Relaxed point defects in TbHSe (P-6m2)

Each is one defect in a periodic cell, named by the atoms that it adds and removes. Nearby atoms may have rearranged, and its site needn't be the most stable one. Unless it was free, the lattice is the bulk crystal's, which may come from another functional.

One Tb vacancy (H20Se20Tb19, net moment 0.7 μB), relaxed in r2SCAN:
59
Lattice="-1.9237 -9.9957 -3.9225 -11.542 -6.6638 0 5.771 16.6595 -3.9225" pbc="T T T"
H -6.968 0.471 -6.314
Se -5.697 1.173 -5.965
Se -9.651 -5.562 -5.91
Se -7.721 -2.21 -5.89
Se -3.84 -2.221 -5.895
Se -1.946 1.1 -5.906
Se -3.858 4.435 -5.916
Se -0.005 4.442 -5.905
Se 1.925 7.787 -5.908
Tb -11.436 -13.271 -4.023
H -11.528 -11.105 -3.978
H -7.706 -4.433 -3.964
Tb -5.785 -3.313 -3.974
H -5.784 -1.073 -3.971
H -7.694 2.203 -3.968
H -3.915 2.216 -3.991
H -0.021 2.226 -3.96
Tb 1.916 3.319 -3.957
H -5.783 5.539 -3.951
H -0.015 8.88 -3.953
Tb -1.924 9.97 -4
Tb 1.901 9.972 -3.956
H 1.93 12.202 -3.967
Tb 3.87 13.318 -3.954
H -7.696 -11.105 -3.943
Tb -9.631 -9.975 -3.935
Tb -5.76 -9.984 -3.941
H -9.637 -7.767 -3.934
H -5.832 -7.762 -3.934
Tb -3.971 -6.657 -3.95
Tb -7.745 -6.65 -3.933
H -3.877 -4.45 -3.949
Tb -1.922 -3.342 -3.939
H -1.937 -1.116 -3.928
Tb -7.751 -0.017 -3.931
Tb -3.835 -0.012 -3.904
Tb -0.019 0.004 -3.859
Tb -1.953 3.309 -3.94
Tb -5.808 3.351 -3.919
H -1.936 5.548 -3.943
H 1.893 5.546 -3.904
Tb -3.879 6.708 -3.944
Tb -0.008 6.67 -3.949
H -3.712 8.821 -3.935
H 3.757 15.462 -3.913
Se -1.927 -5.637 -2.062
Se -11.563 -8.92 -1.999
Se -7.696 -8.898 -1.998
Se -9.632 -5.514 -1.975
Se -5.787 -5.538 -1.998
Se -7.67 -2.202 -1.992
Se -3.848 -2.228 -1.983
Se -5.795 1.117 -1.99
Se -1.956 1.146 -1.978
Se -3.885 4.453 -1.988
Se 1.904 7.783 -1.976
Se -0.02 4.39 -1.94
H -7.662 -4.438 -0.038
Tb -5.75 -3.325 -0.018
